Relaxed structures: P-6m2 WN(10-10) on Pm-3m ZrRu(100)

5 cells of WN(10-10) on 4 of ZrRu(100), with [1-21-6] along [010]; the film is strained by +2.3% and +0.8% in the plane and −1.0% along its normal. The learned potential PET-MAD placed the film on the substrate, for up to three pairs of terminations. DFT then relaxed up to 6 Å on each side of the interface, with the rest of the substrate held and the rest of the film rigid, and the same atoms of each slab alone.

The interface (25 N, 16 Ru, 25 W and 16 Zr atoms), relaxed in r2SCAN+rVV10:
82
Lattice="6.5082 0 0 0 6.5082 0 0 0 38.4" pbc="T T F"
Ru 1.625 1.621 7.438
Ru 4.88 1.621 7.438
Ru 1.625 4.875 7.438
Ru 4.88 4.875 7.438
Zr 3.253 3.247 8.691
Zr 6.507 3.247 8.691
Zr 3.253 6.502 8.691
Zr 6.507 6.502 8.691
Ru 1.626 1.624 10.424
Ru 4.88 1.624 10.424
Ru 1.626 4.878 10.424
Ru 4.88 4.878 10.424
Zr 0 0 11.982
Zr 3.254 0 11.982
Zr 0 3.254 11.982
Zr 3.254 3.254 11.982
Ru 1.627 1.632 13.626
Ru 4.878 1.635 13.631
Ru 1.621 4.892 13.628
Ru 4.879 4.89 13.631
Zr 6.503 3.292 15.248
Zr 6.506 0.043 15.267
Zr 3.242 3.246 15.25
Zr 3.251 6.505 15.267
Ru 1.625 1.653 16.874
Ru 4.868 1.653 16.872
Ru 1.62 4.919 16.865
Ru 4.869 4.906 16.867
Zr 6.499 3.474 18.519
Zr 6.464 0.279 18.612
Zr 3.172 3.124 18.551
Zr 3.328 6.269 18.598
N 4.927 6.391 20.418
N 0.964 1.061 20.525
N 2.435 5.062 20.476
N 3.597 2.454 20.561
N 6.235 3.735 20.6
W 5.588 1.772 21.291
W 1.675 3.1 21.302
W 4.276 4.409 21.299
W 0.368 5.689 21.321
W 2.973 0.488 21.356
N 4.284 1.158 22.96
N 0.346 2.422 22.956
N 2.989 3.763 22.951
N 5.586 5.059 22.957
N 1.662 6.335 22.974
W 6.217 0.492 23.732
W 2.303 1.803 23.724
W 4.922 3.107 23.728
W 1.034 4.378 23.726
W 3.63 5.708 23.718
N 1.018 1.143 25.365
N 3.622 2.445 25.365
N 6.225 3.747 25.365
N 2.32 5.048 25.365
N 4.923 6.35 25.365
W 2.974 0.494 26.168
W 5.577 1.796 26.168
W 1.673 3.098 26.168
W 4.276 4.399 26.168
W 0.371 5.701 26.168
N 4.276 1.149 27.791
N 0.371 2.45 27.791
N 2.975 3.752 27.791
N 5.578 5.054 27.791
N 1.673 6.355 27.791
W 6.235 0.501 28.625
W 2.331 1.802 28.625
W 4.934 3.104 28.625
W 1.029 4.406 28.625
W 3.632 5.707 28.625
N 1.026 1.151 30.268
N 3.629 2.453 30.268
N 6.232 3.754 30.268
N 2.327 5.056 30.268
N 4.931 6.357 30.268
W 2.977 0.499 30.95
W 5.58 1.8 30.95
W 1.675 3.102 30.95
W 4.279 4.404 30.95
W 0.374 5.705 30.95

The strained slab of P-6m2 WN(10-10) alone (25 N and 25 W atoms), relaxed in r2SCAN+rVV10:
50
Lattice="6.5082 0 0 0 6.5082 0 0 0 24" pbc="T T F"
N 1.003 1.175 6.824
N 3.606 2.477 6.824
N 6.21 3.779 6.824
N 2.305 5.08 6.824
N 4.908 6.382 6.824
W 2.955 0.526 7.513
W 5.558 1.826 7.513
W 1.653 3.129 7.513
W 4.256 4.431 7.513
W 0.352 5.731 7.513
N 4.259 1.176 9.161
N 0.352 2.477 9.161
N 2.958 3.78 9.161
N 5.56 5.081 9.161
N 1.656 6.383 9.161
W 6.209 0.524 9.913
W 2.303 1.826 9.913
W 4.907 3.127 9.913
W 1.002 4.429 9.913
W 3.605 5.731 9.913
N 1 1.175 11.57
N 3.603 2.477 11.57
N 6.207 3.779 11.57
N 2.302 5.08 11.57
N 4.905 6.382 11.57
W 2.956 0.526 12.372
W 5.559 1.828 12.372
W 1.654 3.13 12.372
W 4.257 4.431 12.372
W 0.353 5.733 12.372
N 4.258 1.181 13.995
N 0.353 2.482 13.995
N 2.956 3.784 13.995
N 5.56 5.085 13.995
N 1.655 6.387 13.995
W 6.217 0.533 14.83
W 2.312 1.834 14.83
W 4.916 3.136 14.83
W 1.011 4.438 14.83
W 3.614 5.739 14.83
N 1.007 1.183 16.473
N 3.611 2.485 16.473
N 6.214 3.786 16.473
N 2.309 5.088 16.473
N 4.912 6.389 16.473
W 2.959 0.53 17.155
W 5.562 1.832 17.155
W 1.657 3.134 17.155
W 4.26 4.435 17.155
W 0.355 5.737 17.155

The interface (25 N, 16 Ru, 25 W and 16 Zr atoms), relaxed in r2SCAN+rVV10:
82
Lattice="6.5082 0 0 0 6.5082 0 0 0 38.4" pbc="T T F"
Zr 0 0.003 7.483
Zr 3.254 0.003 7.483
Zr 0 3.257 7.483
Zr 3.254 3.257 7.483
Ru 1.626 1.625 9.036
Ru 4.88 1.625 9.036
Ru 1.626 4.879 9.036
Ru 4.88 4.879 9.036
Zr 0.004 0.003 10.729
Zr 3.259 0.003 10.729
Zr 0.004 3.257 10.729
Zr 3.259 3.257 10.729
Ru 1.627 1.627 12.35
Ru 4.881 1.627 12.35
Ru 1.627 4.881 12.35
Ru 4.881 4.881 12.35
Zr 3.252 0.001 13.976
Zr 6.507 0.001 13.989
Zr 3.252 3.255 13.995
Zr 6.506 3.255 14.027
Ru 1.62 1.639 15.572
Ru 4.887 1.633 15.574
Ru 1.616 4.879 15.574
Ru 4.883 4.872 15.573
Zr 3.251 0.003 17.204
Zr 6.504 0.003 17.244
Zr 3.249 3.257 17.259
Zr 6.504 3.257 17.376
Ru 1.601 1.478 18.693
Ru 4.725 1.627 18.701
Ru 1.774 4.889 18.701
Ru 4.896 5.036 18.693
N 1.31 0.73 20.588
N 3.965 1.958 20.592
N 2.523 4.565 20.594
N 5.177 5.793 20.587
N 6.498 3.261 20.707
W 3.244 0.008 21.207
W 5.854 1.334 21.27
W 1.93 2.619 21.276
W 4.556 3.904 21.277
W 0.633 5.189 21.268
N 4.58 0.662 22.897
N 3.243 3.262 22.92
N 1.906 5.862 22.896
N 0.684 1.959 22.958
N 5.802 4.565 22.958
W 6.496 0.008 23.7
W 2.615 1.288 23.674
W 5.205 2.596 23.697
W 1.276 3.929 23.697
W 3.867 5.236 23.674
N 1.29 0.659 25.332
N 3.893 1.96 25.332
N 6.497 3.262 25.332
N 2.592 4.564 25.332
N 5.195 5.865 25.332
W 3.246 0.01 26.135
W 5.849 1.311 26.135
W 1.944 2.613 26.135
W 4.547 3.915 26.135
W 0.642 5.216 26.135
N 4.548 0.664 27.758
N 0.643 1.965 27.758
N 3.246 3.267 27.758
N 5.849 4.569 27.758
N 1.945 5.87 27.758
W 6.507 0.016 28.593
W 2.602 1.318 28.593
W 5.205 2.619 28.593
W 1.301 3.921 28.593
W 3.904 5.223 28.593
N 1.297 0.666 30.236
N 3.901 1.968 30.236
N 6.504 3.269 30.236
N 2.599 4.571 30.236
N 5.202 5.873 30.236
W 3.249 0.014 30.918
W 5.852 1.315 30.918
W 1.947 2.617 30.918
W 4.55 3.919 30.918
W 0.645 5.22 30.918
